Relaxed structures from a DFT study of Pb on Si's site at the Lomer edge dislocation in Si (Fd-3m)

They can include metastable forms and reference structures, such as a clean host or a free molecule. Learned potentials proposed many of the starting structures, and made any amorphous part.

The defect in the dipole's cell (PbSi559, charge +2), relaxed in r2SCAN:
560
Lattice="19.118 -19.3038 -1.9265 19.1181 19.3038 1.9234 0 0 15.3992" pbc="T T T"
Si 19.201 -17.25 -0.001
Si 21.214 -15.866 -0.001
Si 17.394 -15.835 0.001
Si 15.896 -11.678 -0.002
Si 19.628 -11.738 -0.002
Si 23.459 -11.743 0.005
Si 12.127 -11.552 -0.001
Si 25.435 -10.386 0.01
Si 10.196 -10.286 0.001
Si 14.053 -10.288 -0.001
Si 17.783 -10.316 -0.002
Si 21.549 -10.344 -0.001
Si 8.27 -6.468 0.001
Si 12.111 -6.468 0
Si 15.821 -6.303 -0.002
Si 19.527 -6.188 -0.003
Si 23.394 -6.164 -0.002
Si 27.35 -6.028 -0.005
Si 31.277 -6.029 -0.004
Si 10.192 -5.232 0.001
Si 6.488 -5.016 0.002
Si 13.896 -5.015 -0.001
Si 17.578 -4.807 -0.002
Si 21.395 -4.801 -0.002
Si 25.287 -4.737 0
Si 33.34 -4.74 0.002
Si 29.313 -4.55 0.029
Si 9 -1.239 0.001
Si 11.38 -1.239 0.001
Si 5.413 -0.76 0.002
Si 14.967 -0.759 -0.001
Si 1.545 -0.706 0.002
Si 18.84 -0.705 -0.001
Si 22.718 -0.665 -0.001
Si 35.909 -0.665 -0.001
Si 26.637 -0.516 0.019
Si 31.994 -0.517 0.02
Si 18.847 -18.592 1.923
Si 17.587 -14.48 1.923
Si 21.393 -14.499 1.926
Si 19.534 -13.103 1.924
Si 23.39 -13.14 1.928
Si 15.828 -12.99 1.923
Si 10.191 -9.008 1.925
Si 14.05 -9.005 1.924
Si 17.783 -8.979 1.922
Si 21.551 -8.952 1.923
Si 25.448 -8.933 1.922
Si 29.312 -8.924 1.922
Si 8.26 -7.742 1.926
Si 12.127 -7.741 1.925
Si 15.896 -7.615 1.924
Si 19.628 -7.556 1.923
Si 23.469 -7.567 1.923
Si 27.376 -7.479 1.921
Si 10.19 -3.989 1.926
Si 6.583 -3.716 1.927
Si 13.797 -3.716 1.924
Si 17.38 -3.452 1.922
Si 21.212 -3.43 1.922
Si 25.163 -3.339 1.924
Si 33.465 -3.34 1.925
Si 29.315 -3.108 1.945
Si 8.504 -2.472 1.926
Si 11.877 -2.471 1.926
Si 4.986 -2.091 1.926
Si 15.397 -2.089 1.925
Si 19.198 -2.046 1.924
Si 23.059 -2.016 1.923
Si 35.569 -2.018 1.923
Si 27.056 -1.888 1.926
Si 31.574 -1.889 1.927
Si 7.939 1.899 1.926
Si 12.444 1.899 1.926
Si 3.94 2.024 1.926
Si 16.445 2.023 1.926
Si 20.306 2.052 1.925
Si 24.098 2.108 1.931
Si 34.532 2.11 1.929
Si 27.63 2.484 1.924
Si 31.002 2.484 1.925
Si 10.191 3.114 1.926
Si 6.043 3.346 1.925
Si 14.341 3.344 1.927
Si 18.293 3.435 1.927
Si 22.118 3.466 1.929
Si 25.708 3.726 1.925
Si 32.924 3.726 1.923
Si 29.316 4.002 1.926
Si 8.256 7.481 1.927
Si 12.132 7.481 1.927
Si 16.046 7.558 1.932
Si 19.878 7.563 1.926
Si 23.61 7.624 1.926
Si 27.378 7.751 1.923
Si 10.193 8.925 1.926
Si 14.07 8.916 1.937
Si 17.957 8.956 1.927
Si 21.723 8.986 1.927
Si 25.456 9.015 1.925
Si 23.68 12.999 1.926
Si 16.114 13.137 1.926
Si 19.977 13.113 1.926
Si 18.112 14.501 1.926
Si 21.926 14.494 1.926
Si 19.199 -17.252 3.849
Si 21.211 -15.87 3.848
Si 17.394 -15.836 3.845
Si 15.897 -11.677 3.848
Si 19.63 -11.737 3.848
Si 23.468 -11.732 3.848
Si 12.128 -11.552 3.849
Si 25.448 -10.366 3.848
Si 14.054 -10.288 3.849
Si 17.785 -10.315 3.848
Si 21.551 -10.343 3.848
Si 12.111 -6.468 3.85
Si 15.822 -6.303 3.848
Si 19.529 -6.188 3.847
Si 23.397 -6.164 3.848
Si 27.351 -6.033 3.848
Si 31.276 -6.035 3.848
Si 13.896 -5.015 3.849
Si 17.579 -4.807 3.848
Si 21.396 -4.801 3.847
Si 25.289 -4.737 3.848
Si 33.337 -4.74 3.849
Si 29.314 -4.57 3.848
Si 14.968 -0.76 3.849
Si 18.842 -0.705 3.848
Si 22.721 -0.665 3.848
Si 35.906 -0.665 3.848
Si 26.662 -0.539 3.848
Si 31.969 -0.54 3.848
Si 20.662 0.711 3.85
Si 24.531 0.771 3.849
Si 34.101 0.772 3.847
Si 28.125 1.247 3.848
Si 30.506 1.247 3.848
Si 25.609 5.026 3.849
Si 33.018 5.027 3.847
Si 29.314 5.247 3.848
Si 27.394 6.48 3.849
Si 31.237 6.479 3.848
Si 25.452 10.298 3.85
Si 14.059 10.369 3.849
Si 12.131 11.824 3.847
Si 20.307 17.256 3.849
Si 10.196 -10.286 3.85
Si 8.27 -6.468 3.851
Si 10.192 -5.232 3.851
Si 6.487 -5.017 3.852
Si 9 -1.239 3.851
Si 11.38 -1.239 3.851
Si 5.412 -0.76 3.851
Si 1.543 -0.706 3.851
Si 12.838 0.55 3.85
Si 7.543 0.55 3.85
Si 3.602 0.672 3.85
Si 16.783 0.671 3.85
Si 10.192 4.573 3.852
Si 6.169 4.742 3.851
Si 14.216 4.741 3.852
Si 18.112 4.802 3.853
Si 21.921 4.821 3.851
Si 8.231 6.036 3.852
Si 12.154 6.035 3.852
Si 16.113 6.161 3.856
Si 19.974 6.198 3.852
Si 23.683 6.312 3.851
Si 17.956 10.348 3.851
Si 21.721 10.323 3.851
Si 16.037 11.734 3.851
Si 19.877 11.745 3.851
Si 23.609 11.687 3.851
Si 22.12 15.849 3.851
Si 18.293 15.871 3.851
Si 18.848 -18.593 5.774
Si 17.582 -14.485 5.773
Si 21.392 -14.5 5.77
Si 19.531 -13.106 5.772
Si 23.39 -13.141 5.768
Si 15.827 -12.991 5.772
Si 10.191 -9.008 5.775
Si 14.05 -9.005 5.774
Si 17.783 -8.979 5.772
Si 21.551 -8.952 5.772
Si 25.448 -8.933 5.774
Si 29.312 -8.924 5.775
Si 8.26 -7.742 5.776
Si 12.127 -7.741 5.775
Si 15.896 -7.615 5.774
Si 19.628 -7.556 5.773
Si 23.469 -7.567 5.773
Si 27.376 -7.479 5.776
Si 10.19 -3.989 5.776
Si 6.583 -3.717 5.777
Si 13.797 -3.716 5.773
Si 17.38 -3.452 5.772
Si 21.212 -3.431 5.772
Si 25.163 -3.338 5.771
Si 33.466 -3.341 5.772
Si 29.316 -3.108 5.75
Si 8.503 -2.472 5.776
Si 11.877 -2.471 5.776
Si 4.985 -2.091 5.776
Si 15.397 -2.089 5.774
Si 19.198 -2.046 5.774
Si 23.059 -2.016 5.773
Si 35.569 -2.018 5.773
Si 27.056 -1.888 5.77
Si 31.574 -1.889 5.77
Si 7.939 1.898 5.775
Si 12.443 1.897 5.775
Si 3.94 2.023 5.775
Si 16.445 2.022 5.775
Si 20.308 2.05 5.774
Si 24.099 2.107 5.767
Si 34.531 2.109 5.765
Si 27.63 2.483 5.771
Si 31.001 2.483 5.771
Si 10.191 3.112 5.775
Si 6.043 3.345 5.774
Si 14.341 3.343 5.776
Si 18.296 3.431 5.776
Si 22.119 3.465 5.773
Si 25.708 3.726 5.773
Si 32.924 3.726 5.77
Si 29.316 4.002 5.771
Si 8.257 7.486 5.775
Si 12.13 7.485 5.775
Si 16.037 7.57 5.776
Si 19.876 7.564 5.777
Si 23.609 7.625 5.775
Si 27.378 7.752 5.774
Si 10.193 8.93 5.775
Si 14.056 8.936 5.775
Si 17.954 8.958 5.776
Si 21.722 8.987 5.776
Si 25.455 9.015 5.775
Si 23.679 12.999 5.776
Si 16.111 13.137 5.775
Si 19.976 13.112 5.776
Si 18.11 14.5 5.775
Si 21.925 14.494 5.775
Si 19.199 -17.25 7.699
Si 21.213 -15.867 7.697
Si 17.389 -15.84 7.698
Si 15.895 -11.679 7.697
Si 19.627 -11.739 7.697
Si 23.459 -11.743 7.691
Si 12.127 -11.554 7.699
Si 25.435 -10.387 7.686
Si 10.196 -10.287 7.7
Si 14.053 -10.29 7.699
Si 17.783 -10.316 7.697
Si 21.548 -10.345 7.696
Si 8.27 -6.468 7.701
Si 12.111 -6.468 7.699
Si 15.821 -6.303 7.698
Si 19.527 -6.188 7.697
Si 23.394 -6.164 7.697
Si 27.35 -6.027 7.702
Si 31.277 -6.029 7.702
Si 10.192 -5.232 7.701
Si 6.488 -5.016 7.702
Si 13.896 -5.015 7.699
Si 17.578 -4.807 7.698
Si 21.395 -4.801 7.697
Si 25.287 -4.737 7.695
Si 33.34 -4.739 7.696
Si 29.314 -4.55 7.666
Si 9 -1.239 7.7
Si 11.38 -1.239 7.7
Si 5.413 -0.76 7.701
Si 14.967 -0.759 7.698
Si 1.545 -0.706 7.7
Si 18.84 -0.705 7.698
Si 22.719 -0.665 7.697
Si 35.908 -0.666 7.697
Si 26.637 -0.516 7.676
Si 31.994 -0.517 7.677
Si 7.543 0.551 7.7
Si 12.838 0.55 7.7
Si 3.603 0.672 7.7
Si 16.782 0.671 7.7
Si 20.661 0.71 7.7
Si 24.519 0.782 7.689
Si 34.112 0.783 7.687
Si 28.124 1.249 7.694
Si 30.507 1.249 7.694
Si 10.192 4.573 7.699
Si 6.169 4.742 7.698
Si 14.217 4.74 7.699
Si 18.113 4.802 7.698
Si 21.925 4.816 7.7
Si 25.609 5.025 7.698
Si 33.019 5.026 7.695
Si 29.314 5.243 7.696
Si 8.231 6.036 7.698
Si 12.154 6.035 7.698
Si 16.114 6.161 7.696
Si 19.977 6.195 7.701
Si 23.683 6.312 7.7
Si 27.394 6.478 7.698
Si 31.237 6.477 7.697
Si 17.955 10.348 7.701
Si 21.722 10.323 7.701
Si 25.452 10.298 7.7
Si 14.058 10.369 7.701
Si 16.037 11.735 7.7
Si 19.877 11.745 7.701
Si 23.609 11.687 7.701
Si 12.131 11.824 7.703
Si 22.12 15.849 7.7
Si 18.293 15.871 7.7
Si 20.307 17.256 7.699
Si 29.316 -2.945 9.452
Si 18.845 -18.592 9.624
Si 17.583 -14.485 9.622
Si 21.394 -14.498 9.622
Si 19.531 -13.105 9.622
Si 23.392 -13.138 9.622
Si 15.827 -12.992 9.622
Si 10.192 -9.009 9.624
Si 14.048 -9.007 9.623
Si 17.78 -8.98 9.621
Si 21.546 -8.954 9.621
Si 25.428 -8.962 9.605
Si 29.312 -8.933 9.625
Si 8.261 -7.742 9.626
Si 12.127 -7.741 9.625
Si 15.894 -7.616 9.623
Si 19.624 -7.557 9.622
Si 23.462 -7.57 9.62
Si 27.344 -7.522 9.6
Si 10.19 -3.989 9.625
Si 6.583 -3.716 9.626
Si 13.796 -3.715 9.623
Si 17.379 -3.451 9.622
Si 21.211 -3.429 9.621
Si 25.168 -3.34 9.618
Si 33.459 -3.343 9.62
Si 8.504 -2.471 9.625
Si 11.877 -2.471 9.626
Si 4.986 -2.09 9.626
Si 15.396 -2.088 9.624
Si 19.197 -2.045 9.623
Si 23.062 -2.017 9.623
Si 35.565 -2.018 9.623
Si 27.042 -1.851 9.591
Si 31.588 -1.852 9.591
Si 7.939 1.899 9.625
Si 12.444 1.899 9.625
Si 3.939 2.024 9.625
Si 16.446 2.023 9.624
Si 20.307 2.052 9.624
Si 24.105 2.101 9.623
Si 34.524 2.103 9.621
Si 27.629 2.482 9.619
Si 31.002 2.482 9.62
Si 10.191 3.114 9.624
Si 6.043 3.346 9.624
Si 14.341 3.344 9.625
Si 18.294 3.434 9.625
Si 22.123 3.461 9.626
Si 25.708 3.725 9.623
Si 32.924 3.726 9.62
Si 29.316 4 9.621
Si 8.256 7.481 9.623
Si 12.132 7.48 9.623
Si 16.046 7.558 9.619
Si 19.879 7.562 9.625
Si 23.611 7.623 9.625
Si 27.379 7.75 9.623
Si 10.193 8.925 9.624
Si 14.07 8.915 9.613
Si 17.957 8.955 9.624
Si 21.724 8.985 9.626
Si 25.456 9.014 9.624
Si 23.68 12.999 9.625
Si 16.114 13.137 9.625
Si 19.977 13.113 9.626
Si 18.111 14.501 9.625
Si 21.926 14.494 9.625
Si 19.199 -17.25 11.548
Si 21.213 -15.867 11.547
Si 17.39 -15.84 11.547
Si 15.896 -11.679 11.547
Si 19.628 -11.738 11.547
Si 23.464 -11.737 11.547
Si 12.127 -11.554 11.548
Si 25.443 -10.376 11.548
Si 10.196 -10.287 11.55
Si 14.053 -10.29 11.548
Si 17.783 -10.316 11.547
Si 21.549 -10.344 11.547
Si 12.109 -6.469 11.549
Si 15.814 -6.304 11.547
Si 19.51 -6.19 11.547
Si 23.356 -6.166 11.547
Si 27.181 -6.163 11.548
Si 31.447 -6.167 11.549
Si 13.892 -5.014 11.549
Si 17.568 -4.807 11.548
Si 21.37 -4.801 11.547
Si 25.237 -4.745 11.547
Si 33.39 -4.748 11.548
Pb 29.316 -4.561 11.546
Si 14.969 -0.759 11.549
Si 18.843 -0.705 11.548
Si 22.724 -0.665 11.548
Si 35.902 -0.666 11.548
Si 26.669 -0.534 11.548
Si 31.961 -0.534 11.548
Si 7.543 0.551 11.55
Si 12.838 0.551 11.55
Si 3.602 0.672 11.55
Si 16.783 0.672 11.55
Si 20.664 0.711 11.55
Si 24.535 0.77 11.549
Si 34.096 0.771 11.547
Si 28.126 1.255 11.547
Si 30.505 1.255 11.547
Si 10.192 4.574 11.549
Si 6.168 4.742 11.549
Si 14.217 4.74 11.55
Si 21.925 4.816 11.55
Si 25.609 5.023 11.548
Si 33.018 5.024 11.546
Si 29.314 5.241 11.547
Si 8.23 6.036 11.549
Si 12.155 6.035 11.549
Si 16.112 6.164 11.55
Si 27.395 6.477 11.548
Si 31.236 6.476 11.547
Si 14.08 10.34 11.532
Si 17.961 10.346 11.549
Si 25.454 10.297 11.549
Si 16.045 11.731 11.548
Si 19.882 11.744 11.55
Si 12.163 11.779 11.526
Si 18.294 15.872 11.549
Si 22.121 15.85 11.55
Si 20.307 17.257 11.548
Si 8.271 -6.469 11.55
Si 10.192 -5.232 11.55
Si 6.492 -5.016 11.551
Si 8.999 -1.239 11.55
Si 11.38 -1.239 11.551
Si 5.411 -0.76 11.551
Si 1.542 -0.706 11.551
Si 18.111 4.804 11.55
Si 19.976 6.195 11.551
Si 23.684 6.311 11.55
Si 21.725 10.322 11.55
Si 23.612 11.686 11.55
Si 18.849 -18.592 13.473
Si 17.583 -14.484 13.472
Si 21.394 -14.497 13.472
Si 19.531 -13.105 13.472
Si 23.392 -13.137 13.473
Si 15.828 -12.991 13.473
Si 10.191 -9.008 13.474
Si 14.049 -9.006 13.473
Si 17.78 -8.98 13.472
Si 21.546 -8.954 13.473
Si 25.428 -8.961 13.49
Si 29.312 -8.933 13.471
Si 8.261 -7.742 13.476
Si 12.127 -7.741 13.475
Si 15.894 -7.616 13.473
Si 19.624 -7.557 13.472
Si 23.462 -7.569 13.474
Si 27.344 -7.522 13.497
Si 10.19 -3.989 13.475
Si 6.583 -3.716 13.476
Si 13.796 -3.715 13.473
Si 17.379 -3.451 13.472
Si 21.211 -3.429 13.472
Si 25.168 -3.34 13.476
Si 33.46 -3.342 13.477
Si 8.504 -2.471 13.476
Si 11.877 -2.47 13.475
Si 4.986 -2.09 13.476
Si 15.397 -2.089 13.474
Si 19.198 -2.045 13.474
Si 23.061 -2.017 13.473
Si 35.565 -2.018 13.473
Si 27.042 -1.851 13.505
Si 31.587 -1.852 13.505
Si 7.938 1.899 13.475
Si 12.444 1.899 13.475
Si 3.939 2.024 13.475
Si 16.445 2.023 13.475
Si 20.307 2.052 13.474
Si 24.105 2.101 13.474
Si 34.525 2.103 13.472
Si 27.629 2.482 13.475
Si 31.002 2.482 13.475
Si 10.191 3.114 13.475
Si 6.042 3.346 13.474
Si 14.341 3.344 13.475
Si 18.294 3.434 13.476
Si 22.123 3.461 13.475
Si 25.708 3.726 13.475
Si 32.924 3.726 13.472
Si 29.316 4 13.474
Si 8.255 7.481 13.474
Si 12.132 7.48 13.475
Si 16.041 7.565 13.475
Si 19.878 7.563 13.475
Si 23.61 7.623 13.474
Si 27.379 7.75 13.473
Si 10.193 8.921 13.474
Si 14.062 8.926 13.475
Si 17.956 8.956 13.475
Si 21.723 8.986 13.476
Si 25.456 9.014 13.474
Si 23.687 12.998 13.475
Si 16.153 13.134 13.475
Si 19.994 13.111 13.475
Si 18.137 14.501 13.475
Si 21.936 14.494 13.475
Si 29.315 -2.946 13.642
Si 7.544 0.551 15.4
Si 12.838 0.551 15.4
Si 3.603 0.673 15.4
Si 16.782 0.672 15.4
Si 20.66 0.711 15.4
Si 24.519 0.783 15.409
Si 34.113 0.784 15.407
Si 28.124 1.25 15.4
Si 30.507 1.249 15.401
Si 10.192 4.574 15.4
Si 6.169 4.742 15.4
Si 14.217 4.74 15.401
Si 18.111 4.804 15.4
Si 21.925 4.816 15.4
Si 25.608 5.025 15.399
Si 33.019 5.026 15.397
Si 29.314 5.243 15.399
Si 8.23 6.036 15.4
Si 12.155 6.035 15.4
Si 16.112 6.164 15.401
Si 19.976 6.195 15.401
Si 23.683 6.312 15.401
Si 27.394 6.478 15.399
Si 31.237 6.478 15.398
Si 14.079 10.341 15.418
Si 17.961 10.346 15.401
Si 21.725 10.322 15.401
Si 25.453 10.297 15.399
Si 16.044 11.732 15.402
Si 19.882 11.744 15.401
Si 23.611 11.686 15.4
Si 12.162 11.78 15.424
Si 18.294 15.872 15.401
Si 22.121 15.85 15.4
Si 20.308 17.257 15.4
